Relaxed structures from a DFT study of interstitial F in amorphous In-Ga-Zn oxide (In:Ga:Zn = 3:2:1)

They can include metastable forms and reference structures, such as a clean host or a free molecule. Learned potentials proposed many of the starting structures, and made any amorphous part.

A periodic cell (FGa24In36O102Zn12, charge -1), relaxed in r2SCAN:
175
Lattice="13.0278 0 0 0 13.0278 0 0 0 13.0278" pbc="T T T"
Ga 2.741 5.614 0.072
O 7.691 5.657 0.109
O 8.692 10.11 0.229
In 6.12 11.117 0.159
In 3.625 0.854 0.305
O 7.049 2.784 0.311
O 8.972 0.943 0.495
O 4.443 6.102 0.647
O 9.668 7.713 0.635
Ga 10.491 9.589 0.707
O 3.877 3.039 0.812
In 12.729 5.093 0.83
O 11.173 11.331 0.802
Ga 2.801 10.602 1.102
O 1.129 9.879 1.236
O 5.784 12.943 1.158
In 7.691 8.406 1.302
In 10.46 2.338 1.379
O 1.743 4.865 1.361
Zn 7.636 4.492 1.659
O 0.517 12.679 1.689
O 3.552 8.63 1.788
In 7.42 1.262 1.859
O 6.424 10.085 1.918
O 11.551 3.936 1.996
Ga 2.573 3.334 2.094
O 0.977 2.448 2.246
O 3.159 0.781 2.325
O 12.314 6.539 2.341
In 12.679 10.883 2.341
O 11.251 9.229 2.421
O 8.656 2.942 2.504
Ga 4.93 6.104 2.452
In 10.354 7.188 2.618
O 3.821 11.096 2.571
O 5.956 4.623 2.652
O 8.803 5.772 2.749
Ga 1.391 0.759 2.822
O 6.029 7.595 2.84
Ga 4.959 9.388 2.77
O 11.232 1.451 3.103
In 4.842 12.879 3.164
O 8.709 8.598 3.253
Zn 2.707 7.815 3.421
O 6.088 1.556 3.489
O 8.509 0.137 3.659
In 12.52 3.026 3.671
O 3.564 6.097 3.657
O 3.329 3.199 3.764
O 11.28 11.609 3.777
Ga 10.339 0.194 4.058
In 9.178 4.234 4.12
In 5.369 3.409 4.234
O 0.976 10.946 4.211
O 0.723 4.527 4.423
In 12.72 6.36 4.393
In 7.426 7.435 4.413
O 1.126 7.864 4.424
O 4.062 9.175 4.375
Zn 2.884 11.047 4.394
O 0.716 0.93 4.535
In 10.549 9.705 4.488
Zn 7.71 11.574 4.514
O 11.157 4.439 4.708
O 5.862 11.705 4.705
O 10.913 7.609 4.807
Zn 7.671 1.576 4.879
O 3.593 12.868 4.978
O 7.286 3.686 5.115
In 2.636 4.707 5.061
F 9.465 2.346 5.33
O 8.605 6.034 5.439
O 9.031 10.709 5.502
In 12.685 12.162 5.501
O 10.953 0.22 5.774
In 1.015 9.313 5.837
In 2.149 1.075 6.033
O 6.877 8.874 5.972
O 4.442 3.954 6.122
O 12.122 10.169 6.08
In 4.861 9.647 6.196
Ga 5.17 12.878 6.182
O 6.567 1.011 6.331
O 6.09 6.299 6.286
Ga 11.575 4.421 6.505
Ga 7.393 5.007 6.45
O 2.788 10.313 6.454
O 2.465 6.08 6.598
O 12.484 6.056 6.601
In 10.097 6.95 6.725
O 12.175 2.797 7.011
O 1.915 2.884 7.075
Zn 4.329 5.961 7.052
O 1.021 12.64 7.124
Zn 10.709 1.455 7.177
O 3.839 0.741 7.364
O 10.09 4.961 7.411
In 8.477 10.108 7.397
O 5.133 11.386 7.372
Ga 6.619 7.758 7.514
O 10.114 8.821 7.615
Ga 1.024 6.431 7.694
O 4.718 7.982 7.683
O 0.617 8.325 7.671
Zn 7.229 1.975 7.831
In 3.893 2.932 7.899
Zn 11.867 9.481 7.933
O 7.422 4.076 7.998
O 8.207 6.92 7.966
In 3.015 11.766 7.977
O 9.092 1.828 8.27
Ga 0.458 3.088 8.275
O 7.951 11.822 8.528
O 11.267 0.157 8.59
O 6.994 9.249 8.674
O 4.359 4.952 8.84
O 0.754 4.868 8.861
O 5.687 2.271 9.027
In 9.339 3.909 9.095
O 2.354 7.126 9.225
In 0.091 12.732 9.194
Ga 3.889 8.271 9.304
In 6.067 11.058 9.344
O 12.525 10.521 9.383
In 9.413 12.998 9.417
O 3.906 10.054 9.5
O 11.295 3.708 9.68
Zn 0.891 8.531 9.673
O 2.015 12.256 9.676
O 0.32 1.929 9.753
O 3.163 2.299 9.786
In 6.255 4.306 9.758
Ga 8.457 7.137 9.775
O 12.368 7.376 9.888
Ga 4.618 1.221 10.154
Ga 3.349 5.797 10.153
O 4.702 12.44 10.183
O 6.89 6.339 10.284
In 12.31 5.386 10.416
O 9.716 5.888 10.371
O 7.942 3.35 10.601
O 9.194 8.558 10.701
O 4.372 7.268 10.816
O 9.795 11.478 10.936
O 9.745 1.246 11.08
In 1.719 2.908 11.123
Zn 11.005 7.893 11.133
In 3.008 11.154 11.102
In 11.581 2.432 11.25
O 1.35 9.669 11.233
Ga 12.661 10.514 11.215
O 6.889 10.852 11.302
Ga 8.597 10.154 11.392
O 2.617 4.79 11.451
O 12.736 12.317 11.524
O 5.389 4.658 11.648
O 4.973 1.597 11.913
O 0.003 3.932 11.9
Ga 8.512 2.425 12.084
Ga 6.324 6.282 12.056
O 11.863 9.214 12.322
O 11.654 6.193 12.364
In 9.626 5.671 12.506
In 10.406 12.697 12.537
O 1.745 1.496 12.577
O 9.96 3.528 12.618
O 2.105 7.285 12.668
O 4.184 10.216 12.708
Ga 5.35 3.224 12.763
O 6.272 7.996 12.797
In 4.126 8.111 12.815
Zn 0.739 8.559 12.927
O 2.508 12.089 12.941
Ga 0.481 0.228 12.967
O 11.839 1.259 12.985

A periodic cell (FGa24In36O102Zn12, charge -1), relaxed in HSE06:
175
Lattice="13.0278 0 0 0 13.0278 0 0 0 13.0278" pbc="T T T"
Ga 2.746 5.608 0.058
O 7.769 5.561 0.1
In 6.025 11.158 0.141
O 8.757 10.099 0.222
In 3.603 0.844 0.307
O 7.063 2.708 0.257
O 9.037 0.904 0.63
O 4.439 6.085 0.656
O 9.671 7.689 0.651
Ga 10.544 9.553 0.662
O 11.261 11.287 0.736
O 3.896 3.017 0.802
In 12.755 5.072 0.887
Ga 2.805 10.565 1.075
O 1.126 9.861 1.199
O 5.778 12.958 1.157
In 7.715 8.473 1.282
In 10.448 2.343 1.41
O 1.761 4.851 1.351
Zn 7.643 4.537 1.713
O 0.535 12.672 1.678
O 3.561 8.629 1.767
In 7.426 1.269 1.859
O 6.4 10.087 1.853
O 11.56 3.917 2.013
Ga 2.586 3.314 2.072
O 3.157 0.794 2.325
O 0.982 2.454 2.271
In 12.695 10.87 2.325
O 12.284 6.502 2.408
O 11.266 9.225 2.405
O 8.641 2.981 2.516
Ga 4.922 6.12 2.458
O 3.829 11.101 2.527
In 10.355 7.211 2.635
O 5.95 4.643 2.671
Ga 1.389 0.757 2.82
O 8.769 5.831 2.846
O 6.022 7.609 2.84
Ga 4.963 9.385 2.752
O 11.23 1.473 3.139
In 4.839 12.881 3.15
O 8.714 8.638 3.217
Zn 2.701 7.835 3.412
O 6.088 1.557 3.469
O 8.521 0.132 3.699
In 12.521 3.042 3.681
O 3.337 3.238 3.735
O 3.559 6.123 3.662
O 11.278 11.6 3.755
Ga 10.35 0.19 4.064
In 5.358 3.397 4.219
In 9.168 4.237 4.153
O 0.983 10.936 4.187
In 7.48 7.412 4.339
In 12.71 6.373 4.434
O 1.124 7.862 4.434
O 4.046 9.217 4.352
Zn 2.896 11.046 4.368
O 0.736 0.903 4.537
O 0.703 4.529 4.467
In 10.555 9.714 4.491
Zn 7.723 11.565 4.549
O 11.135 4.426 4.734
O 5.867 11.722 4.673
O 10.869 7.62 4.824
Zn 7.662 1.564 4.878
In 2.637 4.724 5.033
O 3.594 12.868 4.962
O 7.266 3.672 5.099
F 9.447 2.345 5.369
O 8.558 6.029 5.482
O 9.016 10.653 5.541
In 12.707 12.145 5.475
O 10.976 0.185 5.774
In 1.035 9.314 5.83
O 6.824 8.795 5.877
In 2.143 1.044 6.048
O 4.409 3.908 6.105
O 12.144 10.162 6.05
In 4.858 9.625 6.182
Ga 5.159 12.859 6.159
O 6.561 0.98 6.327
Ga 7.333 4.974 6.437
O 6.039 6.241 6.361
O 2.788 10.311 6.445
Ga 11.569 4.443 6.523
O 2.431 6.039 6.607
O 12.468 6.072 6.604
In 10.045 6.958 6.742
O 1.902 2.835 7.093
O 12.131 2.827 7.078
Zn 4.279 5.956 7.088
O 1.006 12.622 7.118
Zn 10.729 1.411 7.178
O 5.128 11.37 7.343
O 3.836 0.722 7.352
O 10.095 4.987 7.444
Ga 6.607 7.748 7.449
In 8.532 10.112 7.469
O 10.146 8.816 7.627
Ga 1.002 6.427 7.708
O 4.7 7.989 7.663
O 0.639 8.332 7.661
Zn 7.191 1.945 7.83
In 3.879 2.918 7.893
Zn 11.908 9.481 7.907
O 7.417 4.046 7.98
O 8.194 6.965 7.994
In 3.024 11.749 7.967
O 9.069 1.786 8.261
Ga 0.468 3.085 8.283
O 11.26 0.185 8.645
O 6.939 9.287 8.569
O 7.988 11.806 8.597
O 0.723 4.864 8.865
O 4.354 4.93 8.856
O 5.675 2.278 9.042
In 9.339 3.81 9.004
O 2.37 7.116 9.213
In 0.087 12.727 9.2
Ga 3.901 8.27 9.291
In 6.065 11.064 9.327
O 12.484 10.543 9.382
In 9.417 0.001 9.473
O 3.892 10.05 9.49
O 2.01 12.233 9.646
In 6.261 4.33 9.738
Zn 0.921 8.525 9.668
O 0.286 1.946 9.762
O 3.142 2.277 9.769
O 11.203 3.797 9.803
Ga 8.42 7.212 9.797
O 12.431 7.351 9.879
Ga 4.599 1.208 10.138
O 4.695 12.431 10.141
Ga 3.354 5.801 10.159
O 6.915 6.331 10.316
In 12.351 5.398 10.487
O 9.813 6.196 10.505
O 9.13 8.745 10.547
O 7.988 3.464 10.57
O 4.378 7.271 10.795
Zn 10.931 7.947 10.914
O 9.78 11.567 10.999
O 9.688 1.3 11.134
In 1.719 2.885 11.12
In 2.988 11.142 11.081
O 1.332 9.678 11.214
Ga 12.64 10.52 11.21
In 11.567 2.459 11.286
O 6.856 10.887 11.322
O 2.64 4.769 11.445
Ga 8.578 10.243 11.406
O 12.777 12.316 11.506
O 5.433 4.629 11.656
O 4.934 1.566 11.9
O 0.033 3.896 11.903
Ga 8.52 2.535 12.057
Ga 6.4 6.215 12.094
O 11.824 9.165 12.232
O 11.759 6.151 12.447
O 1.738 1.478 12.576
In 9.716 5.726 12.551
In 10.386 12.712 12.615
Ga 5.358 3.177 12.74
O 9.976 3.555 12.664
O 2.137 7.281 12.651
O 4.172 10.169 12.667
O 6.31 7.923 12.823
In 4.17 8.075 12.805
Zn 0.739 8.541 12.871
O 2.561 12.068 12.925
Ga 0.457 0.229 12.962
O 11.827 1.252 12.985
